Relaxed structures from a DFT study of C on As's site next to a vacancy of As in AlAs (F-43m)

They can include metastable forms and reference structures, such as a clean host or a free molecule. Learned potentials proposed many of the starting structures, and made any amorphous part.

A periodic cell (Al128As126C, charge +2), relaxed in HSE06:
255
Lattice="-11.3653 11.3653 11.3653 11.3653 -11.3653 11.3653 11.3653 11.3653 -11.3653" pbc="T T T"
As 9.905 12.805 -9.898
As 9.955 9.878 -7.2
Al 8.494 8.504 -5.704
Al 14.125 8.516 -5.698
Al 11.357 11.284 -5.698
Al 8.518 14.194 -5.689
Al 5.666 17.04 -5.668
As 9.941 7.1 -4.285
As 15.591 7.106 -4.301
As 7.102 9.942 -4.277
As 9.947 12.75 -4.301
As 7.1 15.618 -4.262
As 12.774 9.933 -4.247
As 4.228 18.46 -4.227
Al 5.681 8.523 -2.85
Al 8.524 5.683 -2.85
Al 14.196 5.678 -2.85
Al 11.343 8.502 -2.833
Al 8.519 11.355 -2.849
Al 5.675 14.203 -2.84
As 1.456 1.444 -1.442
As 18.469 1.406 -1.408
As 4.268 4.27 -1.43
As 9.948 4.265 -1.429
As 15.623 4.259 -1.428
As 7.106 7.107 -1.429
As 12.784 7.098 -1.423
As 4.262 9.946 -1.427
As 9.939 9.943 -1.423
As 7.1 12.782 -1.427
As 4.247 15.628 -1.408
Al 3.159 19.534 -0.341
Al 11.372 0.001 -0.002
Al 8.538 2.846 -0.003
Al 14.217 2.826 -0.002
Al 2.828 2.908 0.006
Al 19.849 2.875 -0.004
Al 5.686 5.697 -0.003
Al 11.368 5.676 0.002
Al 17.032 5.689 -0.008
Al 2.842 8.531 -0.002
Al 8.517 8.527 0.002
Al 14.2 8.523 0
Al -0.008 11.367 0.01
Al 5.666 11.376 -0.002
Al 11.364 11.359 0
Al 2.789 14.234 0.008
Al 8.53 14.191 -0.008
Al 5.716 17.008 -0.005
Al -0.298 17.231 0.303
As 7.145 -1.422 1.421
As 12.785 -1.419 1.421
As 9.953 1.427 1.42
As 15.646 1.393 1.415
As 4.303 1.462 1.371
As 1.419 4.304 1.421
As 7.123 4.282 1.409
As 12.794 4.252 1.417
As 18.447 4.276 1.431
As 4.268 7.112 1.42
As 9.949 7.108 1.417
As 15.62 7.104 1.421
As 1.421 9.944 1.421
As 7.093 9.953 1.417
As 4.234 12.806 1.415
As 9.945 12.779 1.421
As 7.116 15.606 1.431
As 1.325 15.671 1.399
As 4.281 18.429 1.467
Al 11.369 -2.838 2.843
Al 19.823 -0.056 2.834
Al 14.205 -0.002 2.844
Al 11.372 2.847 2.847
Al 17.034 2.833 2.842
Al 0.002 2.898 2.822
Al 8.537 5.696 2.85
Al 14.204 5.678 2.84
Al 0.003 8.528 2.843
Al 5.688 8.531 2.847
Al 11.369 8.528 2.84
Al 2.839 11.365 2.844
Al 8.519 11.363 2.84
Al 5.674 14.194 2.842
Al 2.785 16.982 2.834
Al 17.049 -2.854 2.854
Al 8.552 0.013 2.854
Al 5.73 2.89 2.857
Al 2.854 5.711 2.854
Al -0.013 14.208 2.854
Al -0.576 19.313 2.882
Al 3.199 0.358 3.182
As -1.455 15.686 4.185
As 1.353 18.479 4.166
As 4.284 -1.468 4.281
As 9.954 -1.413 4.275
As 15.624 -1.425 4.26
As 1.373 1.443 4.281
As 7.109 1.423 4.267
As 12.786 1.424 4.268
As 18.464 1.411 4.257
As -1.429 4.266 4.264
As 4.264 4.268 4.267
As 9.946 4.264 4.267
As 15.619 4.259 4.268
As 1.428 7.113 4.275
As 7.105 7.105 4.267
As 12.781 7.098 4.262
As -1.422 9.945 4.26
As 4.265 9.945 4.268
As 9.939 9.94 4.262
As 1.416 12.783 4.26
As 7.1 12.778 4.268
As 4.252 15.623 4.257
Al -2.841 14.242 5.64
Al 8.533 -2.842 5.681
Al 14.204 -2.841 5.682
Al 5.717 0.007 5.718
Al 11.368 0.019 5.705
Al 17.034 -0.003 5.682
Al 14.2 2.843 5.694
Al 2.848 2.876 5.718
Al 8.533 2.851 5.701
Al -0.001 5.692 5.681
Al 5.692 5.692 5.701
Al 11.357 5.691 5.692
Al -2.837 8.52 5.674
Al 2.86 8.527 5.705
Al 8.532 8.516 5.692
Al 14.211 8.512 5.67
Al 0 11.363 5.682
Al 5.684 11.359 5.693
Al 11.353 11.37 5.67
Al 2.838 14.193 5.682
Al 8.516 14.191 5.697
Al -0.02 17.018 5.661
Al 5.67 17.042 5.676
As 9.945 -4.264 7.104
As 15.651 -4.265 7.074
As 7.114 -1.432 7.114
As 12.786 -1.419 7.106
As 4.258 1.417 7.102
As 9.95 1.447 7.136
As 15.621 1.421 7.107
As 1.409 4.273 7.114
As 7.107 4.266 7.115
As 12.765 4.262 7.117
As -1.423 7.104 7.104
As 4.288 7.109 7.136
As 9.941 7.1 7.129
As 1.422 9.945 7.106
As 7.103 9.924 7.117
As 12.777 9.936 7.083
As -4.253 9.955 7.091
As -7.101 12.789 7.099
As -1.424 12.81 7.074
As 4.262 12.78 7.107
As 9.936 12.753 7.138
As -4.26 15.63 7.093
As 1.418 15.627 7.088
As 7.094 15.624 7.103
Al 11.351 -8.49 8.489
Al 8.511 -5.677 8.516
Al 14.219 -5.668 8.506
Al 5.658 -2.844 8.509
Al 11.363 -2.835 8.522
Al 2.841 0 8.533
Al 8.53 0.006 8.534
Al 14.199 0.004 8.529
Al -0.003 2.817 8.509
Al 5.685 2.845 8.53
Al -2.836 5.67 8.516
Al 2.847 5.689 8.534
Al -5.649 8.51 8.489
Al 0.006 8.522 8.522
Al 11.377 8.536 8.517
Al -2.827 11.378 8.506
Al 2.845 11.358 8.529
Al -5.678 14.212 8.514
Al -0.001 14.205 8.515
Al 5.679 14.199 8.525
Al 11.349 2.884 8.586
Al 8.516 5.675 8.564
Al 14.156 5.665 8.561
Al 5.725 8.508 8.586
Al 8.505 11.315 8.561
As 9.938 -7.1 9.945
As 7.087 -4.261 9.933
As 12.794 -4.257 9.933
As 4.257 -1.424 9.943
As 9.944 -1.422 9.948
As 1.417 1.416 9.943
As 7.099 1.417 9.944
As -1.42 4.246 9.933
As 4.257 4.258 9.943
As -4.259 7.097 9.945
As 1.419 7.103 9.948
As -7.08 9.981 9.924
As -1.416 9.953 9.933
As -4.254 12.793 9.935
As 1.422 12.786 9.938
As 12.774 1.423 9.952
As 9.952 4.332 10.028
As 7.173 7.111 10.028
As 12.647 7.064 10.038
As 9.905 9.806 10.038
As 4.264 9.933 9.952
Al 11.01 11.683 11.024
Al -2.812 8.512 11.35
Al 11.353 -5.653 11.35
Al 8.511 -2.837 11.358
Al 5.68 0.001 11.367
Al 2.841 2.839 11.367
Al 8.515 2.848 11.358
Al 0.004 5.67 11.358
Al 5.689 5.674 11.358
Al 2.843 8.516 11.376
Al 5.709 11.313 11.373
Al -5.617 11.353 11.371
Al 8.706 8.227 11.669
As 9.935 -4.255 12.788
As 1.424 -1.417 12.786
As 7.097 -1.423 12.786
As 4.274 1.433 12.788
As 9.936 1.425 12.786
As 1.418 4.256 12.786
As 7.127 4.287 12.778
C 9.863 7.022 12.809
As -1.414 7.094 12.788
As 4.266 7.095 12.786
As 7.147 9.849 12.765
Al 8.665 5.824 13.958
Al 8.512 -5.672 14.21
Al 5.679 -2.843 14.204
Al 2.848 0.007 14.203
Al 8.523 -0.001 14.2
Al -0.002 2.838 14.204
Al 5.705 2.864 14.203
Al -2.831 5.671 14.209
Al 2.84 5.682 14.2
Al -5.626 8.526 14.187
As 7.161 7.07 15.55
As 7.086 -4.264 15.64
As 4.261 -1.422 15.627
As 1.419 1.42 15.627
As 7.105 1.425 15.62
As -1.423 4.245 15.64
As 4.266 4.264 15.62
As -4.258 7.095 15.63
As 1.42 7.102 15.625
Al 5.685 0.003 17.034
Al 2.844 2.844 17.034
Al -0.005 5.687 17.039
Al 5.717 5.684 17.006
As 1.43 4.272 18.456
Al 2.828 -0.013 19.832

A periodic cell (Al128As126C), relaxed in r2SCAN:
255
Lattice="-11.3575 11.3575 11.3575 11.3575 -11.3575 11.3575 11.3575 11.3575 -11.3575" pbc="T T T"
Al 11.435 11.257 -11.169
As 9.949 12.756 -9.909
Al 11.467 8.777 -8.633
As 12.768 7.201 -7.185
As 7.102 7.101 -7.101
As 9.944 9.967 -7.105
Al 11.363 5.735 -5.731
Al 8.527 8.515 -5.689
Al 5.669 11.356 -5.671
Al 11.337 11.371 -5.654
As 12.771 4.295 -4.292
As 4.256 7.085 -4.253
As 9.941 7.102 -4.264
As 7.102 9.935 -4.263
As 12.774 9.938 -4.258
As 4.252 12.78 -4.253
Al 11.353 2.857 -2.858
Al 2.843 5.653 -2.825
Al 8.516 5.67 -2.843
Al 14.194 5.681 -2.842
Al 5.678 8.51 -2.839
Al 11.356 8.518 -2.835
Al 8.51 11.356 -2.83
Al 5.674 14.203 -2.835
As 4.251 4.219 -1.412
As 9.907 4.229 -1.416
As 15.617 4.257 -1.422
As 1.42 7.09 -1.419
As 7.093 7.085 -1.417
As 12.766 7.088 -1.415
As 4.258 9.936 -1.418
As 9.933 9.934 -1.414
As 1.417 12.781 -1.419
As 7.093 12.78 -1.413
As 4.26 15.634 -1.42
As 1.494 18.546 -1.408
Al 17.031 -0.002 0.006
Al 2.832 2.778 0.007
Al 8.462 2.779 -0.014
Al 14.193 2.838 -0.002
Al 19.891 2.82 0
Al 0.006 5.663 0.004
Al 5.665 5.653 -0.004
Al 11.336 5.659 -0.001
Al 2.836 8.513 0.003
Al 8.511 8.508 0.004
Al 14.195 8.512 0.001
Al 5.68 11.355 0.007
Al 11.355 11.356 0.004
Al 2.848 14.202 -0.008
Al 0.056 17.102 0.013
As 4.196 1.235 1.337
As 12.775 -1.423 1.42
As 18.455 -1.419 1.423
As 9.928 1.411 1.41
As 15.614 1.426 1.427
As 1.423 4.235 1.416
As 7.056 4.205 1.416
As 12.772 4.255 1.42
As -1.418 7.091 1.419
As 4.258 7.09 1.419
As 9.921 7.08 1.425
As 1.414 9.936 1.425
As 7.104 9.937 1.43
As 12.776 9.935 1.422
As -1.417 12.784 1.419
As 4.259 12.781 1.422
As 1.43 15.629 1.409
As -1.336 18.556 1.427
Al 11.356 -2.847 2.847
Al 17.032 -2.839 2.84
Al 2.662 -0.09 2.767
Al 8.475 -0.017 2.785
Al 14.192 -0.001 2.842
Al 5.618 2.726 2.784
Al 11.347 2.832 2.833
Al 8.49 5.645 2.831
Al -2.846 5.684 2.844
Al 2.836 5.664 2.833
Al 14.192 5.68 2.84
Al -0.01 8.516 2.849
Al 5.678 8.512 2.841
Al 11.35 8.511 2.841
Al -2.839 11.361 2.842
Al 2.841 11.358 2.843
Al 0.006 14.207 2.833
Al 5.675 14.21 2.839
Al -2.789 17.091 2.834
Al 2.826 17.103 2.783
Al 19.85 0.014 2.86
Al -0.014 2.851 2.853
Al 17.025 2.856 2.853
Al 8.53 11.357 2.856
As 7.089 -4.25 4.249
As 4.197 -1.43 4.193
As 9.913 -1.417 4.236
As 7.082 1.396 4.239
As 4.258 4.213 4.222
As -1.409 15.635 4.248
As 4.246 15.666 4.222
As 12.772 -4.278 4.276
As 15.61 -1.424 4.264
As 1.39 1.4 4.25
As 12.772 1.423 4.26
As 18.437 1.433 4.275
As -1.43 4.267 4.27
As 9.929 4.252 4.257
As 15.616 4.287 4.283
As -4.264 7.106 4.264
As 1.421 7.092 4.257
As 7.098 7.088 4.258
As 12.777 7.1 4.26
As -1.436 9.935 4.275
As 4.267 9.938 4.266
As 9.961 9.94 4.284
As -4.256 12.783 4.261
As 1.42 12.784 4.256
As 7.1 12.784 4.264
Al 5.639 -0.009 5.641
Al 5.679 -5.673 5.674
Al 2.839 -2.837 5.672
Al 8.516 -2.843 5.674
Al 14.193 -2.85 5.686
Al 11.341 -0.001 5.667
Al 2.84 2.822 5.665
Al 8.504 2.827 5.665
Al 14.195 2.847 5.681
Al -2.852 2.851 5.691
Al -5.685 5.724 5.717
Al -0.005 5.684 5.685
Al 5.675 5.651 5.657
Al 11.352 5.682 5.674
Al -2.871 8.525 5.711
Al 2.841 8.514 5.677
Al 8.523 8.515 5.681
Al 14.198 8.512 5.693
Al -5.677 11.369 5.697
Al -0.003 11.361 5.678
Al 5.691 11.36 5.69
Al -2.834 14.208 5.673
Al 2.839 14.225 5.657
Al -5.676 17.027 5.681
As 4.257 -4.257 7.096
As 9.939 -4.27 7.099
As 7.077 -1.419 7.077
As 12.766 -1.421 7.093
As -1.435 1.433 7.117
As 4.254 1.411 7.094
As 9.933 1.426 7.097
As 1.417 4.248 7.089
As -4.269 4.274 7.108
As 7.101 4.255 7.095
As 12.777 4.273 7.102
As -1.425 7.106 7.103
As 4.263 7.083 7.086
As 9.948 7.107 7.108
As -4.299 9.941 7.138
As 1.421 9.938 7.094
As 7.121 9.938 7.121
As -1.421 12.783 7.095
As 4.257 12.792 7.085
As 9.958 12.753 7.116
As -4.263 15.607 7.102
As -7.069 7.176 7.157
As -7.116 12.692 7.18
Al 8.54 -5.707 8.523
Al 5.683 -2.844 8.518
Al 11.356 -2.846 8.519
Al 2.834 -0.001 8.523
Al 8.507 0.002 8.506
Al 14.19 -0.003 8.517
Al 5.68 2.837 8.514
Al -0.014 2.856 8.529
Al 11.358 2.853 8.522
Al -2.878 5.724 8.525
Al 2.84 5.672 8.512
Al 8.523 5.685 8.518
Al 14.215 5.705 8.497
Al -0.003 8.525 8.521
Al 5.678 8.514 8.514
Al 11.391 8.538 8.503
Al -2.857 11.369 8.516
Al 2.838 11.365 8.51
Al -5.676 14.159 8.515
Al 5.683 14.194 8.517
Al 8.557 11.348 8.56
Al -5.851 8.765 8.691
Al -8.255 11.082 8.751
As 9.975 -7.146 9.94
As 7.111 -4.274 9.933
As 4.263 -1.421 9.941
As 9.931 -1.419 9.93
As 1.412 1.426 9.941
As 7.111 1.435 9.94
As -1.443 4.287 9.938
As 4.261 4.257 9.937
As 1.42 7.094 9.934
As 7.1 7.1 9.94
As -4.318 7.176 9.908
C -7.038 9.918 9.877
As -1.428 9.939 9.934
As 4.256 9.937 9.934
As 1.416 12.786 9.925
As 7.103 12.768 9.943
As 9.974 4.308 9.951
As 10.004 9.928 10.002
As -9.856 12.589 10.006
As -4.34 12.692 9.955
Al -8.017 8.543 10.856
Al -5.911 11.081 11.094
Al -5.657 5.705 11.339
Al -0.004 11.354 11.347
Al 5.685 -5.686 11.357
Al 8.52 -2.843 11.356
Al 5.687 0.007 11.358
Al 11.354 0 11.356
Al -2.842 2.847 11.36
Al 2.841 2.838 11.361
Al 8.54 2.867 11.358
Al -0.001 5.68 11.362
Al 5.681 5.68 11.361
Al -2.854 8.512 11.356
Al 2.838 8.512 11.36
Al 8.523 8.52 11.357
As -7.109 7.189 12.703
As -4.322 9.953 12.69
As 7.109 -7.11 12.78
As 4.263 -4.264 12.777
As 7.102 -1.42 12.776
As -1.421 1.423 12.782
As 4.271 1.429 12.781
As -4.263 4.273 12.778
As 1.419 4.255 12.783
As 7.13 4.294 12.783
As -1.421 7.1 12.778
As 4.254 7.088 12.788
Al 5.675 -2.833 14.2
Al 2.85 -0.003 14.201
Al 0.006 2.832 14.208
Al 5.697 2.856 14.201
Al -2.834 5.681 14.203
Al 2.84 5.659 14.219
Al -5.662 8.538 14.163
As 4.263 -1.418 15.625
As 1.429 1.41 15.627
As 4.255 4.229 15.648
As -1.417 4.251 15.626
Al 0.055 -0.017 17.08
Al -2.825 2.827 17.051
Al 2.853 2.779 17.093
Al 0.009 5.644 17.065
As 1.507 -1.405 18.52
As 1.423 4.204 18.5
As -4.256 4.255 18.453
Al 0.056 2.723 19.939

A periodic cell (Al128As126C), relaxed in HSE06:
255
Lattice="-11.3653 11.3653 11.3653 11.3653 -11.3653 11.3653 11.3653 11.3653 -11.3653" pbc="T T T"
As 10.011 12.713 -9.935
As 9.952 9.869 -7.192
As 7.112 12.774 -7.113
Al 14.148 8.537 -5.75
Al 11.378 11.307 -5.75
Al 8.5 8.504 -5.709
Al 8.522 14.2 -5.689
Al 5.658 17.051 -5.654
As 18.464 4.257 -4.258
As 9.942 7.101 -4.28
As 15.588 7.116 -4.313
As 7.104 9.944 -4.276
As 12.774 9.933 -4.274
As 9.956 12.747 -4.313
As 4.258 12.794 -4.255
As 7.098 15.623 -4.258
As 4.222 18.469 -4.214
Al 5.693 2.853 -2.854
Al 14.204 5.685 -2.855
Al 8.526 11.364 -2.855
Al 8.527 5.686 -2.848
Al 5.682 8.525 -2.849
Al 11.355 8.514 -2.847
Al 2.833 11.375 -2.834
Al 5.666 14.221 -2.829
Al 2.782 17.112 -2.723
As 1.45 1.409 -1.4
As 7.121 1.435 -1.435
As 18.485 1.399 -1.396
As 4.276 4.28 -1.435
As 9.95 4.267 -1.424
As 15.63 4.259 -1.428
As 1.426 7.105 -1.427
As 7.107 7.109 -1.424
As 12.787 7.102 -1.425
As 4.261 9.949 -1.424
As 9.943 9.946 -1.425
As 7.099 12.79 -1.428
As 4.239 15.644 -1.396
As 1.335 18.537 -1.23
Al 5.706 0.021 -0.014
Al 11.368 0.001 0.001
Al 8.532 2.848 0.002
Al 14.222 2.828 0.001
Al 2.861 2.866 -0.014
Al 0.004 5.686 0.001
Al 5.689 5.692 0.002
Al 11.371 5.681 0.003
Al 17.059 5.668 -0.002
Al 2.842 8.527 0.001
Al 8.521 8.53 0.003
Al 5.668 11.381 0.001
Al 8.508 14.218 -0.002
Al 2.784 14.25 0.017
Al 0.192 -0.082 0.098
Al -0.267 17.282 0.279
As 7.102 -1.418 1.42
As 12.787 -1.421 1.424
As 4.253 1.412 1.39
As 9.949 1.424 1.425
As 15.652 1.395 1.418
As 18.491 4.237 1.419
As 1.422 4.261 1.42
As 7.097 4.257 1.423
As 12.795 4.254 1.422
As 4.265 7.108 1.425
As 9.944 7.103 1.423
As 15.632 7.093 1.42
As 1.419 9.946 1.424
As 7.095 9.955 1.422
As 4.236 12.811 1.418
As 9.934 12.792 1.42
As 7.077 15.65 1.419
As 1.33 15.692 1.405
As 4.188 18.536 1.43
Al 2.721 -0.119 2.569
Al 11.365 -2.84 2.848
Al 17.061 -2.844 2.847
Al 8.526 0 2.841
Al 14.206 0.006 2.849
Al 19.871 -0.036 2.82
Al -0.002 2.832 2.839
Al 5.671 2.83 2.844
Al 17.049 2.835 2.844
Al -2.848 5.681 2.846
Al 2.84 5.685 2.841
Al 8.522 5.682 2.85
Al 14.206 5.682 2.848
Al 0 8.524 2.848
Al 11.367 8.526 2.847
Al 2.847 11.366 2.849
Al 8.523 11.365 2.848
Al -0.003 14.221 2.847
Al 5.676 14.208 2.844
Al 2.804 17.031 2.82
Al -0.508 19.381 2.822
Al 11.367 2.847 2.851
Al 5.688 8.527 2.851
As 4.17 -1.412 4.154
As 1.428 1.329 4.154
As -1.453 15.687 4.182
As 1.344 18.477 4.173
As 7.099 -4.261 4.259
As 12.784 -4.267 4.266
As 9.948 -1.411 4.273
As 15.627 -1.421 4.26
As 7.097 1.416 4.259
As 12.789 1.437 4.281
As -1.42 4.258 4.259
As 4.257 4.256 4.259
As 9.945 4.267 4.276
As 15.625 4.261 4.272
As -4.277 7.097 4.277
As 1.43 7.107 4.273
As 7.107 7.105 4.276
As 12.784 7.103 4.271
As -1.427 9.943 4.266
As 4.278 9.949 4.281
As 9.943 9.943 4.271
As 1.419 12.786 4.26
As 7.102 12.784 4.272
As 4.25 15.637 4.253
Al 5.626 -0.008 5.623
Al 2.832 2.785 5.623
Al -2.836 14.245 5.636
Al 11.363 -5.69 5.69
Al 8.519 -2.839 5.681
Al 14.206 -2.838 5.681
Al 11.362 0.021 5.703
Al 17.041 0.005 5.68
Al 8.518 2.842 5.692
Al 14.196 2.87 5.718
Al 0.001 5.679 5.681
Al 5.683 5.678 5.692
Al 11.359 5.696 5.709
Al -2.849 8.522 5.69
Al 2.862 8.521 5.703
Al 8.536 8.519 5.709
Al 14.198 8.527 5.698
Al -5.678 11.369 5.676
Al 0.003 11.365 5.681
Al 5.711 11.355 5.718
Al 11.367 11.358 5.698
Al 2.845 14.201 5.68
Al 8.527 14.183 5.711
Al -0.021 17.024 5.656
Al 5.676 17.046 5.677
As 12.786 -7.115 7.115
As 9.94 -4.264 7.106
As 15.65 -4.263 7.074
As 7.068 -1.415 7.066
As 12.784 -1.416 7.107
As 4.248 1.408 7.083
As 9.947 1.452 7.134
As 1.425 4.227 7.066
As 7.105 4.265 7.113
As -1.423 7.099 7.106
As 4.292 7.106 7.134
As 9.95 7.11 7.144
As -4.274 9.946 7.115
As 1.424 9.943 7.107
As 12.781 9.94 7.127
As -7.094 12.796 7.094
As -1.422 12.809 7.074
As 4.27 12.783 7.111
As -4.254 15.636 7.088
As 1.419 15.629 7.089
As 12.78 4.306 7.16
As 7.146 9.94 7.16
As 9.945 12.747 7.151
Al 11.364 -8.541 8.543
Al 8.521 -5.688 8.527
Al 14.218 -5.673 8.506
Al 5.659 -2.843 8.495
Al 11.361 -2.838 8.525
Al 2.833 -0.008 8.513
Al 8.503 0.003 8.505
Al -0.002 2.818 8.495
Al 5.675 2.834 8.512
Al -2.848 5.68 8.527
Al 2.843 5.662 8.505
Al -5.7 8.523 8.543
Al 0.002 8.52 8.525
Al -8.511 11.379 8.511
Al -2.832 11.378 8.506
Al 2.851 11.358 8.531
Al 0 14.207 8.516
Al 5.696 14.191 8.537
Al 11.349 2.898 8.585
Al 8.519 5.678 8.562
Al 5.739 8.508 8.585
Al 11.371 8.531 8.586
Al 8.587 11.306 8.643
As 7.088 -4.261 9.929
As 4.257 -1.423 9.937
As 9.93 -1.417 9.935
As 1.418 1.416 9.937
As 7.098 1.421 9.938
As -1.42 4.248 9.929
As 4.262 4.257 9.938
As 1.423 7.089 9.935
As -1.42 9.951 9.938
As 1.424 12.785 9.942
As 9.948 -7.109 9.954
As 12.774 1.43 9.954
As 9.961 4.345 10.031
As -4.269 7.108 9.954
As 7.185 7.12 10.031
As 4.271 9.933 9.954
As -7.115 9.975 9.965
As 10.013 9.859 10.136
Al 8.567 -8.568 11.376
Al 2.843 -2.844 11.365
Al 8.514 -2.842 11.357
Al -0.004 0.002 11.365
Al 5.68 0.002 11.362
Al 11.352 0.003 11.368
Al 2.842 2.84 11.362
Al 8.52 2.858 11.353
Al -5.727 5.726 11.376
Al -0.001 5.673 11.357
Al 5.699 5.679 11.353
Al -2.838 8.529 11.367
Al 2.844 8.512 11.368
Al 5.726 11.308 11.382
Al -8.606 8.715 11.461
Al 8.758 8.257 11.644
As 9.939 -4.26 12.787
As 1.424 -1.417 12.787
As 7.098 -1.423 12.786
As 4.277 1.436 12.788
As 9.939 1.429 12.784
As 1.417 4.257 12.786
As 7.141 4.301 12.782
C 9.883 7.042 12.807
As -1.419 7.099 12.786
As 4.27 7.098 12.784
As 7.167 9.854 12.77
Al 8.695 5.854 13.954
Al 5.679 -2.844 14.21
Al 2.849 0.009 14.208
Al 8.526 0.002 14.199
Al -0.004 2.838 14.21
Al 5.713 2.872 14.2
Al -2.844 5.677 14.211
Al 2.842 5.685 14.199
Al -5.692 8.523 14.204
As 7.162 7.072 15.547
As 4.258 -1.423 15.634
As 1.418 1.418 15.634
As 7.107 1.425 15.619
As -1.427 4.248 15.642
As 4.265 4.266 15.619
Al 2.844 2.847 17.042
Al 5.721 5.688 17.001
